Relaxed structures: amorphous SiO2/HfO2 with an oxide layer of 75% Th and 25% Zr

Each slab has the added oxide between SiO2 below and HfO2 above. Learned potentials melted, quenched and relaxed it. DFT then relaxed only its middle, for up to 12 steps.

A slab (Hf24O112Si24Th6Zr2), relaxed in r2SCAN:
168
Lattice="10.5 0 0 0 10.5 0 0 0 30" pbc="T T F"
O 1.223 1.496 5.493
O 0.797 4.043 5.486
O 8.543 4.627 5.462
O 10.306 6.548 5.484
O 5.775 4.204 5.723
O 3.434 2.932 5.777
O 0.224 9.252 5.821
Si 10.056 5 5.966
Si 1.808 2.898 6.102
Si 1.114 0.074 6.274
Si 7.151 4.893 6.286
O 6.842 6.506 6.318
O 2.092 7.518 6.314
O 2.669 10.062 6.327
Si 0.482 7.724 6.366
O 4.549 8.046 6.624
Si 4.738 3.371 6.68
Si 3.081 8.616 6.962
Si 5.918 7.465 7.255
O 5.706 2.26 7.45
O 0.391 0.531 7.642
O 10.038 4.964 7.597
O 1.788 3.089 7.739
O 7.397 4.171 7.732
O 6.677 8.809 7.737
O 8.363 1.619 7.827
O 4.088 4.281 7.876
O 0.072 7.45 7.941
Si 7.131 2.637 8.217
Si 9.507 0.617 8.45
O 5.611 6.534 8.547
O 2.691 8.867 8.527
Si 2.647 4.184 8.612
O 1.87 5.605 8.601
Si 0.286 5.98 8.622
O 8.942 9.605 8.554
Si 7.537 9.067 9.082
O 7.158 2.708 9.812
O 9.886 1.122 9.929
O 6.86 10.346 9.879
Si 3.326 9.252 9.987
O 4.245 0.096 10.138
O 3.07 3.887 10.146
Si 5.58 7.021 10.079
O 7.078 7.808 10.101
O 10.395 5.955 10.177
O 4.37 8.072 10.331
O 5.01 5.741 10.938
Si 5.665 0.078 10.966
O 2.12 9.442 11.087
Si 3.623 4.913 11.3
Si 9.599 0.7 11.448
Si 7.185 2.508 11.393
O 2.342 5.942 11.548
Si 0.705 5.602 11.564
O 5.953 1.513 11.714
O 9.068 9.72 11.698
O 8.591 1.873 12.04
O 0.444 4.077 11.972
O 6.977 3.902 12.091
O 0.544 0.889 12.25
O 5.675 9.589 12.231
O 7.768 6.432 12.368
Si 1.559 10.106 12.464
O 3.876 4.043 12.625
O 0.166 6.628 12.693
Si 7.405 5.066 13.111
Th 8.908 8.068 13.258
O 2.839 0.098 13.389
O 0.788 9.044 13.38
Th 10.342 3.294 13.954
O 8.645 4.572 14.012
O 6.151 5.261 14.088
O 6.155 7.862 14.377
Th 5.75 10.06 14.405
Zr 3.412 4.105 14.535
O 1.584 4.977 14.504
Th 1.728 7.195 14.453
O 1.97 2.383 14.596
O 3.893 6.309 14.605
O 8.116 9.711 14.642
Si 2.853 1.021 14.741
O 4.365 1.519 14.919
Si 5.508 6.472 14.919
O 10.083 7.314 15.377
O 6.831 1.172 15.68
O 10.023 1.305 15.683
O 4.766 4.11 15.897
O 2.208 0.357 16.055
O 10.491 3.732 16.246
O 4.35 9.175 16.234
Hf 8.49 0.225 16.299
O 5.829 6.513 16.506
O 1.766 8.093 16.537
Hf 1.057 2.015 16.884
O 7.596 3.579 16.927
Th 5.646 2.566 16.995
O 2.641 3.249 17.145
Hf 10.41 7.603 17.34
O 6.978 9.548 17.373
Hf 5.587 8.181 17.457
O 9.497 9.351 17.507
Hf 9.215 4.192 17.711
Hf 2.692 9.534 17.75
O 8.813 6.154 17.953
O 1.315 0.56 18.339
O 4.157 0.592 18.297
O 0.921 5.844 18.427
O 8.037 1.262 18.464
O 0.291 2.911 18.706
Zr 2.437 4.413 18.735
O 4.202 5.274 18.654
O 4.041 8.195 18.805
O 1.306 8.451 18.97
O 6.572 7.669 19.34
O 5.736 2.736 19.447
Th 8.078 9.576 19.452
O 8.242 4.026 19.577
Hf 8.051 6.134 19.922
O 9.394 7.849 19.853
O 2.722 2.815 19.988
Hf 4.577 6.606 20.03
Hf 4.318 1.379 20.072
Hf 0.993 1.486 20.077
Hf 7.556 2.246 20.099
Hf 0.818 6.964 20.183
O 6.268 0.451 20.599
O 9.645 0.611 20.578
O 2.634 5.931 20.589
O 2.626 0.327 20.668
O 6.196 5.568 20.671
O 9.851 5.6 20.716
O 0.932 1.675 22.263
O 4.438 1.671 22.258
O 7.943 1.671 22.258
O 0.941 6.927 22.272
O 4.447 6.926 22.263
O 7.942 6.924 22.267
O 4.442 4.398 22.448
O 0.939 4.401 22.461
O 7.941 4.397 22.457
O 0.937 9.646 22.464
O 4.438 9.646 22.457
O 7.941 9.643 22.459
Hf 2.688 0.263 22.746
Hf 6.19 0.26 22.74
Hf 9.688 0.264 22.747
Hf 2.692 5.517 22.747
Hf 6.192 5.515 22.745
Hf 9.689 5.516 22.753
Hf 0.938 2.928 23.847
Hf 4.44 2.928 23.839
Hf 7.939 2.924 23.844
Hf 4.441 8.177 23.85
Hf 0.939 8.18 23.857
Hf 7.939 8.176 23.853
O 2.688 1.636 24.214
O 6.19 1.632 24.209
O 9.685 1.633 24.22
O 2.698 6.885 24.222
O 6.191 6.882 24.223
O 9.689 6.884 24.229
O 2.693 4.076 24.269
O 6.187 4.074 24.27
O 9.687 4.075 24.277
O 2.689 9.328 24.277
O 6.189 9.326 24.273
O 9.687 9.327 24.281

A slab (Hf24O112Si24Th6Zr2), relaxed in r2SCAN:
168
Lattice="10.5 0 0 0 10.5 0 0 0 30" pbc="T T F"
O 5.078 5.465 5.433
O 4.267 8.167 5.379
O 4.216 2.88 5.508
O 3.462 0.288 5.622
O 9.48 2.924 5.819
O 1.594 2.156 5.901
O 6.843 3.628 5.872
O 1.657 8.867 6.018
Si 5.261 3.991 6.133
Si 5.203 6.975 6.058
Si 3.259 9.254 6.129
Si 3.172 1.799 6.178
O 6.788 7.422 6.161
O 10.28 0.239 6.255
O 8.656 5.58 6.342
Si 8.335 3.964 6.446
O 9.494 8.159 6.39
Si 0.085 1.847 6.45
Si 0.212 9.227 6.742
Si 8.275 7.118 6.822
O 4.516 6.729 7.498
O 4.916 3.97 7.745
O 3.715 9.208 7.7
O 3.427 1.845 7.789
O 8.313 3.641 8.027
O 0.013 2.103 8.052
O 8.092 7.309 8.443
O 0.502 9.185 8.36
Si 3.869 7.798 8.498
Si 4.4 2.756 8.718
Si 9.313 2.744 8.92
O 2.362 7.375 8.925
O 5.733 1.923 9.113
Si 1.057 8.146 9.489
O 8.293 1.781 9.719
O 10.361 7.09 9.707
O 4.75 7.905 9.836
Si 8.768 7.177 9.909
O 10.098 3.679 10.022
Si 6.845 2.393 10.143
O 3.642 3.171 10.074
O 6.656 3.999 10.171
O 8.414 5.794 10.65
O 8.277 8.351 10.916
O 1.406 8.845 10.89
O 1.461 5.343 11.247
Si 0.495 4.047 11.295
Si 7.093 5.12 11.256
Si 4.858 7.437 11.393
O 5.952 6.231 11.461
O 1.53 2.754 11.572
Si 3.204 2.827 11.611
O 6.603 1.913 11.683
O 3.498 6.8 12.025
O 3.846 1.547 12.287
O 5.045 8.787 12.256
O 0.891 0.393 12.37
Si 2.578 5.549 12.428
Si 0.981 9.304 12.399
O 3.476 4.189 12.483
O 7.466 4.237 12.557
Si 8.451 8.523 12.553
O 10.268 4.069 12.739
O 8.866 1.903 12.816
O 10.058 8.621 12.806
Si 7.465 2.662 12.935
O 7.566 9.743 13.084
Th 5.555 0.232 13.187
O 8.004 7.111 13.309
Zr 0.262 1.935 13.359
O 2.078 8.899 13.515
O 1.976 5.921 13.895
O 6.579 2.295 14.219
O 5.429 7.059 14.428
Si 7.022 6.794 14.62
O 1.241 3.116 14.798
Th 3.374 7.753 14.811
O 10.438 0.515 14.959
Th 10.315 4.905 14.994
O 7.2 5.215 15.036
O 4.647 9.872 15.082
O 9.032 2.813 15.368
O 7.628 7.782 15.77
Si 9.33 1.314 15.905
O 8.006 0.462 16.221
Th 6.913 3.58 16.488
O 2.65 1.095 16.646
O 2.581 8.883 16.563
Hf 1.119 10.224 16.65
O 5.19 2.024 16.735
Th 2.761 3.398 16.729
O 1.217 5.092 16.706
O 9.016 5.034 16.835
Hf 4.491 0.211 16.928
O 4.592 4.845 16.885
O 10.086 9.008 17.115
Zr 8.009 9.085 17.146
O 10.325 1.423 17.182
O 5.987 9.354 17.712
O 1.032 3.197 18.733
Th 10.218 5.133 18.662
O 8.57 7.607 18.717
O 8.812 3.079 18.798
O 1.079 10.408 18.775
O 3.524 3.525 18.884
O 6.433 4.114 18.853
Hf 4.706 5.179 18.901
O 3.548 6.978 18.877
O 3.826 10.22 18.859
O 0.794 7.093 18.963
O 8.815 10.427 18.995
Hf 10.246 1.617 19.224
Hf 4.897 8.492 19.308
Hf 10.312 8.786 19.31
O 6.026 6.697 19.459
O 6.47 1.654 20.271
Hf 7.573 3.302 20.346
Hf 2.526 0.016 20.466
Hf 2.354 3.349 20.5
Hf 2.242 6.92 20.482
Hf 7.671 7.158 20.464
O 6.462 8.933 20.534
Hf 7.568 0.102 20.579
O 1.213 5.128 20.558
O 1.157 1.605 20.686
O 8.559 5.27 20.684
O 1.265 8.788 20.751
O 3.774 5.199 20.898
O 3.632 1.696 21.008
O 8.984 1.725 20.964
O 3.755 8.687 20.974
O 9.034 8.701 20.99
O 2.551 3.47 22.605
O 7.798 3.472 22.605
O 2.551 6.972 22.602
O 7.801 6.967 22.602
O 2.551 10.473 22.603
O 7.801 10.47 22.604
O 5.079 3.474 22.803
O 10.329 3.466 22.804
O 5.08 6.972 22.801
O 10.329 6.969 22.801
O 5.079 10.472 22.804
O 10.331 10.468 22.803
Hf 3.968 1.722 23.088
Hf 9.218 1.717 23.089
Hf 3.967 5.223 23.088
Hf 9.218 5.218 23.088
Hf 3.968 8.721 23.088
Hf 9.219 8.72 23.088
Hf 1.304 3.466 24.191
Hf 6.553 3.471 24.191
Hf 1.304 6.968 24.189
Hf 6.556 6.97 24.189
Hf 1.307 10.467 24.191
Hf 6.554 10.47 24.19
O 0.161 1.717 24.616
O 2.602 1.719 24.561
O 5.408 1.724 24.616
O 7.849 1.719 24.56
O 0.162 5.218 24.613
O 2.602 5.221 24.562
O 5.411 5.224 24.615
O 7.853 5.223 24.562
O 0.161 8.718 24.615
O 2.602 8.719 24.561
O 5.41 8.72 24.615
O 7.851 8.722 24.559

A slab (Hf24O112Si24Th6Zr2), relaxed in r2SCAN:
168
Lattice="10.5 0 0 0 10.5 0 0 0 30" pbc="T T F"
O 6.141 0.869 5.408
O 4.824 8.987 5.529
O 6.362 3.542 5.634
O 5.346 5.989 5.586
O 8.602 1.873 5.694
O 3.577 0.885 6.028
Si 7.016 2.098 6.035
Si 4.957 0.007 6.136
O 0.947 1.643 6.168
O 10.083 3.88 6.157
O 9.335 6.486 6.218
Si 5.143 7.518 6.196
O 1.465 5.712 6.262
Si 9.977 2.309 6.503
Si 5.979 4.816 6.564
Si 10.425 5.354 6.714
O 6.708 7.78 6.676
Si 2.174 0.802 6.848
O 1.809 9.721 6.82
Si 7.979 6.825 7.094
O 3.753 7.246 7.059
O 7.331 5.355 7.283
Si 2.366 6.455 7.413
O 6.782 2.084 7.647
O 5.356 10.391 7.733
O 5.014 4.557 7.845
O 9.706 1.882 8.05
O 1.222 7.476 7.958
Si 1.21 9.049 8.168
O 10.347 5.186 8.329
O 2.41 1.189 8.445
O 8.545 7.534 8.414
O 10.334 9.829 8.443
Si 6.513 0.741 8.504
O 2.702 5.34 8.54
O 7.905 10.429 8.523
Si 9.359 0.531 8.884
Si 4.13 4.897 9.161
O 2.128 9.149 9.51
Si 2.731 2.133 9.726
O 3.806 3.334 9.658
O 1.247 2.684 9.925
Si 9.782 4.951 9.851
O 6.171 1.18 10.009
Si 8.917 7.569 9.972
O 9.222 3.423 10.165
O 8.697 6.011 10.353
O 10.443 7.945 10.437
O 9.427 0.884 10.457
O 4.448 5.767 10.491
Si 1.459 8.395 10.774
O 7.937 8.527 10.79
O 3.067 1.221 11.026
Si 0.163 3.106 10.988
O 0.416 4.781 11.062
O 2.304 7.15 11.28
Th 7.564 1.782 11.637
Si 3.522 6.196 11.82
O 1.491 9.627 11.883
O 4.123 9.552 11.969
Si 2.907 0.062 12.102
O 0.32 2.463 12.438
Si 7.941 8.77 12.395
O 2.854 5.004 12.652
O 8.546 10.244 12.739
O 8.303 3.549 12.813
O 4.408 7.134 12.81
O 6.419 8.825 12.83
Si 4.871 8.653 13.093
O 8.727 7.638 13.176
O 6.371 1.27 13.376
Th 0.123 0.357 13.595
O 2.57 0.522 13.617
Th 1.04 4.614 13.94
O 6.11 5.06 13.861
Zr 7.859 4.236 14.532
O 4.64 9.304 14.565
O 9.1 1.537 14.712
O 9.238 5.854 14.673
O 10.13 8.842 14.78
Si 8.998 7.553 14.876
O 1.132 2.799 15.14
Si 5.41 5.483 15.225
Th 6.951 0.592 15.301
O 7.518 8.22 15.435
O 1.938 5.692 15.497
O 4.64 6.852 15.642
O 6.899 2.87 15.784
O 0.942 0.324 15.869
O 4.417 4.383 15.888
Th 3.251 10.438 15.885
O 4.871 1.443 16.21
O 6.757 5.633 16.232
O 9.332 3.826 16.291
Hf 10.242 2.043 16.362
O 9.598 7.35 16.571
O 2.156 8.723 16.82
O 9.036 0.24 16.911
Hf 6.096 7.755 16.852
Hf 0.179 9.048 16.862
Zr 3.053 5.928 17.14
Hf 5.444 3.22 17.224
O 5.787 9.693 17.247
Th 8.784 5.434 17.691
O 1.24 6.133 18.188
O 4.385 7.223 18.191
O 3.804 4.399 18.312
O 7.37 7.231 18.337
O 0.138 1.821 18.381
O 7.075 4.09 18.399
O 7.306 1.585 18.527
O 4.551 2.014 18.681
O 10.136 9.265 18.797
Hf 9.04 0.406 18.924
Hf 5.686 0.328 19.066
O 9.877 4.357 19.588
O 4.251 9.668 19.733
O 7.454 9.768 19.71
Hf 0.759 5.935 20.045
Hf 3.802 3.302 20.136
Hf 4.099 7.806 20.11
Hf 0.565 2.722 20.181
Hf 7.195 3.002 20.168
Hf 7.689 7.886 20.207
O 1.926 4.293 20.287
O 5.602 4.045 20.547
O 9.352 6.812 20.545
O 9.249 1.701 20.622
O 2.328 1.813 20.616
O 5.973 1.464 20.746
O 2.373 6.958 20.673
O 5.893 7.116 20.675
O 0.568 2.898 22.331
O 4.062 2.901 22.329
O 7.57 2.898 22.328
O 0.567 8.148 22.326
O 7.57 8.148 22.324
O 4.062 8.15 22.326
O 0.571 0.371 22.521
O 4.07 0.375 22.52
O 7.571 0.373 22.522
O 0.573 5.62 22.522
O 4.07 5.624 22.521
O 7.572 5.622 22.516
Hf 2.32 1.492 22.814
Hf 5.821 1.49 22.812
Hf 9.322 1.49 22.814
Hf 2.32 6.741 22.812
Hf 5.822 6.74 22.807
Hf 9.323 6.739 22.809
Hf 0.571 4.155 23.915
Hf 4.07 4.157 23.913
Hf 7.572 4.156 23.909
Hf 0.57 9.403 23.911
Hf 4.069 9.407 23.91
Hf 7.571 9.402 23.909
O 2.321 0.056 24.34
O 5.82 0.054 24.339
O 9.321 0.053 24.341
O 2.319 2.865 24.286
O 5.82 2.865 24.28
O 9.321 2.862 24.284
O 2.323 5.307 24.342
O 5.823 5.306 24.336
O 9.32 5.305 24.338
O 2.318 8.114 24.282
O 5.821 8.114 24.275
O 9.32 8.111 24.279

A slab (Hf24O112Si24Th6Zr2), relaxed in r2SCAN:
168
Lattice="10.5 0 0 0 10.5 0 0 0 30" pbc="T T F"
O 1.266 4.502 5.398
O 0.423 7.21 5.507
O 9.204 5.132 5.575
O 2.024 1.841 5.724
O 6.231 4.824 5.763
O 7.524 7.031 5.832
O 1.295 9.807 5.791
O 9.134 9.117 5.946
O 6.347 9.361 5.913
Si 0.225 5.643 5.963
O 3.734 3.728 6.107
Si 2.143 3.384 6.227
Si 7.704 5.474 6.17
Si 0.193 8.676 6.231
O 3.873 10.435 6.315
Si 7.675 8.526 6.393
Si 2.305 0.413 6.457
Si 4.957 4.532 6.792
Si 5.14 9.681 6.988
O 4.251 5.845 7.43
O 0.579 5.734 7.557
O 7.866 5.01 7.718
O 4.654 8.32 7.728
O 1.551 3.405 7.769
O 0.396 8.59 7.823
O 2.048 0.667 8.041
O 5.615 3.677 8.008
O 7.579 8.41 8.019
O 5.914 10.472 8.19
O 7.849 2.363 8.457
Si 7.139 3.821 8.537
Si 4.088 7.032 8.517
Si 1.022 4.642 8.681
O 2.556 7.418 8.868
Si 7.001 9.549 9.013
Si 1.189 8.236 9.171
O 10.272 1.417 9.269
Si 1.22 0.685 9.414
O 8.267 10.434 9.37
Si 8.677 1.462 9.53
O 10.255 4.648 9.701
O 2.288 4.849 9.727
O 4.858 6.671 9.861
O 0.219 7.288 9.994
O 1.295 9.655 9.96
O 7.085 4.224 10.128
O 6.611 8.731 10.341
O 1.998 1.604 10.478
Si 10.022 6.008 10.645
O 8.44 6.299 10.77
O 8.215 1.834 11.037
O 4.197 3.626 11.234
Si 2.85 4.57 11.218
Si 7.447 5.169 11.422
Si 4.754 6.674 11.473
O 3.345 5.98 11.889
Si 6.357 8.937 11.912
Si 1.903 1.996 12.027
O 6.059 5.876 11.971
O 4.817 8.248 12.042
O 6.385 0.042 12.104
O 1.83 3.642 12.135
O 0.241 5.811 12.057
Si 7.331 1.367 12.306
O 3.422 1.512 12.584
O 6.131 2.415 12.611
Si 4.564 2.788 12.586
O 0.597 1.4 12.738
O 8.222 4.583 12.711
O 7.181 8.276 13.106
O 1.701 9.164 13.223
O 8.426 1.11 13.472
O 4.219 3.533 13.946
Si 9.978 1.413 13.966
Th 10.124 5.089 14.005
Th 3.577 9.682 14.074
O 9.997 2.884 14.606
O 1.382 6.629 14.615
Zr 0.52 8.432 14.649
O 9.239 7.322 14.723
O 4.679 7.417 14.841
O 10.385 0.162 14.936
Zr 6.62 7.888 15.02
O 5.682 9.857 15.108
O 2.771 0.971 15.313
Hf 3.533 2.832 15.707
O 1.926 4.146 15.688
O 2.306 8.861 15.796
O 7.25 6.158 16.134
Th 3.103 6.375 16.159
O 5.371 1.97 16.295
O 4.544 4.547 16.476
O 10.166 5.463 16.454
O 7.497 8.851 16.68
Hf 6.419 0.227 16.786
Hf 9.039 7.119 16.834
O 10.417 8.602 16.807
Th 1.139 0.225 16.959
Th 6.621 3.972 16.958
O 10.437 2.117 17.291
Hf 0.726 3.987 17.321
O 7.738 1.579 17.468
O 2.605 2.389 17.566
O 4.285 7.325 17.854
O 8.743 4.107 18.132
O 2.079 5.268 18.246
O 5.339 0.062 18.44
Hf 9.088 2.078 18.826
O 6.191 5.217 18.798
O 2.514 10.496 18.802
O 9.198 6.836 18.903
Hf 3.831 1.721 18.991
O 9.915 0.235 19.069
O 5.565 2.76 19.058
Hf 5.266 6.917 19.405
O 0.326 3.604 19.493
O 6.809 8.297 19.701
Hf 9.279 5.032 19.992
Th 9.204 8.899 20.076
Hf 2.18 4.702 20.169
O 3.066 2.97 20.251
Hf 5.856 9.928 20.299
O 8.044 3.188 20.35
Hf 6.252 4.028 20.431
O 0.822 8.656 20.442
Hf 2.617 9.384 20.409
O 4.287 8.394 20.483
O 4.11 5.651 20.647
O 7.581 0.302 20.733
O 4.077 0.515 20.813
O 0.535 5.79 20.831
O 7.517 5.726 20.862
O 2.33 4.579 22.426
O 5.834 4.571 22.429
O 9.33 4.574 22.426
O 2.325 9.825 22.425
O 5.832 9.822 22.431
O 9.322 9.825 22.429
O 2.331 1.849 22.627
O 5.831 1.846 22.634
O 9.329 1.85 22.63
O 2.329 7.102 22.611
O 5.828 7.096 22.619
O 9.326 7.099 22.616
Hf 0.578 0.735 22.915
Hf 4.079 0.735 22.921
Hf 7.58 0.732 22.922
Hf 0.577 5.984 22.904
Hf 4.076 5.982 22.909
Hf 7.578 5.98 22.909
Hf 2.331 3.321 24.012
Hf 5.832 3.317 24.016
Hf 9.332 3.32 24.014
Hf 2.327 8.566 24.005
Hf 5.829 8.563 24.009
Hf 9.327 8.564 24.008
O 0.582 2.169 24.442
O 4.08 2.169 24.448
O 0.58 4.61 24.377
O 4.078 4.609 24.381
O 7.583 4.608 24.384
O 0.579 7.414 24.431
O 4.075 7.413 24.435
O 7.577 7.412 24.436
O 0.574 9.854 24.38
O 4.073 9.853 24.383
O 7.576 9.852 24.389
O 7.582 2.167 24.45

A slab (Hf24O112Si24Th6Zr2), relaxed in r2SCAN:
168
Lattice="10.5 0 0 0 10.5 0 0 0 30" pbc="T T F"
O 4.432 2.27 5.357
O 1.666 3.479 5.474
O 6.175 0.134 5.642
O 9.395 3.806 5.701
O 7.003 2.709 5.774
O 8.606 9.774 6.026
Si 5.783 1.675 6.084
Si 3.135 2.977 6.09
O 7.207 5.324 6.317
O 6.801 7.912 6.299
O 0.163 8.031 6.348
Si 0.353 3.848 6.425
Si 7.929 3.869 6.427
Si 7.053 9.508 6.468
O 0.58 0.2 6.582
O 3.737 4.37 6.655
O 2.503 6.864 6.801
Si 10.016 9.482 6.765
O 0.433 5.36 7.042
O 2.725 1.775 7.095
Si 6.63 6.561 7.204
Si 0.928 6.899 7.255
Si 3.577 5.791 7.401
O 5.041 6.431 7.492
Si 1.262 1.297 7.585
O 0.365 2.667 7.572
O 5.627 1.62 7.718
O 8.175 3.65 8.014
O 6.676 9.743 8.041
O 9.646 9.429 8.333
O 7.392 6.573 8.648
Si 6.426 0.661 8.776
O 2.892 5.455 8.832
O 0.65 7.372 8.81
O 1.536 0.612 9.014
O 7.923 1.244 9.039
Si 8.351 2.761 9.365
Si 10.199 8.475 9.515
O 9.831 2.615 9.99
Si 7.593 7.044 10.138
O 5.719 0.515 10.19
Si 3.064 5.881 10.442
O 9.011 7.782 10.373
Si 1.483 0.103 10.519
O 7.392 3.249 10.617
O 0.404 9.398 10.617
O 2.466 7.373 10.734
O 6.417 7.967 10.72
O 7.681 5.713 11.028
O 4.616 6.051 10.993
O 2.882 9.991 11
O 2.176 4.813 11.281
O 1.036 1.269 11.54
Si 10.112 2.106 11.519
Si 7.215 4.361 11.815
Si 2.901 8.549 11.759
Si 5.471 7.203 11.866
Th 6.578 0.624 12.243
O 8.871 1.329 12.172
O 10.48 3.462 12.294
O 4.406 8.34 12.261
O 5.739 4.075 12.416
Si 1.206 4.537 12.579
O 4.523 1.781 12.991
O 0.375 5.839 13.019
O 1.937 8.668 13.032
O 8.211 4.488 13.079
O 6.482 6.859 13.059
Si 5.402 3.01 13.634
Th 8.87 6.724 13.559
O 2.006 3.751 13.728
O 6.016 9.887 13.832
O 6.856 2.291 13.897
Th 2.391 1.643 14.313
O 0.284 1.405 14.411
O 8.502 8.69 14.53
Si 2.084 8.414 14.66
Th 9.117 3.048 14.766
O 4.583 3.613 14.864
O 3.38 7.528 14.974
O 0.635 7.719 15.062
O 1.968 9.942 15.271
Zr 6.431 8.931 15.493
O 8.914 5.663 15.55
Th 9.919 9.828 15.898
O 6.266 6.96 16.021
O 8.925 1.363 16.135
O 7.41 3.508 16.427
O 5.201 1.586 16.508
O 0.074 3.638 16.499
O 2.35 2.463 16.563
O 2.899 5.258 16.645
O 7.568 9.973 16.663
Hf 4.173 3.547 16.842
Hf 4.163 6.92 16.805
O 4.792 9.103 16.75
Hf 7.293 5.448 16.924
Th 0.729 6.081 16.858
Hf 7.207 1.518 17.228
O 2.242 7.752 17.337
O 5.331 5.095 17.43
O 9.829 8.129 17.366
Si 1.045 2.851 17.576
Zr 4.433 0.253 17.943
O 0.703 1.472 18.364
O 4.137 2.441 18.592
O 1.281 4.071 18.624
O 8.129 6.071 18.619
O 6.137 0.37 18.755
O 8.049 2.114 18.859
O 4.195 7.202 18.856
O 0.744 6.614 19.134
O 2.953 10.08 19.204
Hf 2.328 8.164 19.291
Hf 9.435 8.085 19.367
O 8.266 9.546 19.715
O 0.578 9.227 19.861
Hf 1.004 0.708 20.266
Hf 7.77 0.842 20.341
O 5.852 4.407 20.27
Hf 1.03 5.085 20.448
Hf 4.387 2.852 20.487
O 3.122 4.476 20.518
Hf 4.57 6.018 20.477
O 9.686 4.379 20.571
Hf 7.914 5.328 20.565
O 9.724 1.367 20.905
O 2.587 1.801 20.931
O 2.658 7.001 20.945
O 6.077 1.795 21.012
O 6.313 6.83 20.98
O 9.311 6.914 20.959
O 0.903 0.409 22.598
O 4.404 0.413 22.597
O 7.911 0.409 22.598
O 0.902 5.659 22.599
O 4.401 5.662 22.596
O 7.911 5.661 22.598
O 0.903 2.938 22.794
O 4.399 2.941 22.791
O 7.9 2.938 22.796
O 0.899 8.188 22.797
O 4.399 8.189 22.794
O 7.896 8.187 22.796
Hf 2.65 1.826 23.081
Hf 6.149 1.828 23.082
Hf 9.651 1.825 23.081
Hf 2.648 7.077 23.083
Hf 6.147 7.076 23.084
Hf 9.648 7.075 23.084
Hf 0.902 4.411 24.183
Hf 4.4 4.412 24.181
Hf 7.903 4.411 24.182
Hf 0.9 9.662 24.183
Hf 4.4 9.662 24.183
Hf 7.9 9.661 24.183
O 2.65 0.457 24.554
O 6.152 0.456 24.552
O 9.652 0.455 24.555
O 2.652 3.265 24.607
O 6.148 3.266 24.607
O 9.652 3.265 24.605
O 2.65 5.707 24.555
O 6.151 5.705 24.553
O 9.652 5.706 24.558
O 2.651 8.517 24.608
O 6.146 8.515 24.61
O 9.647 8.515 24.608
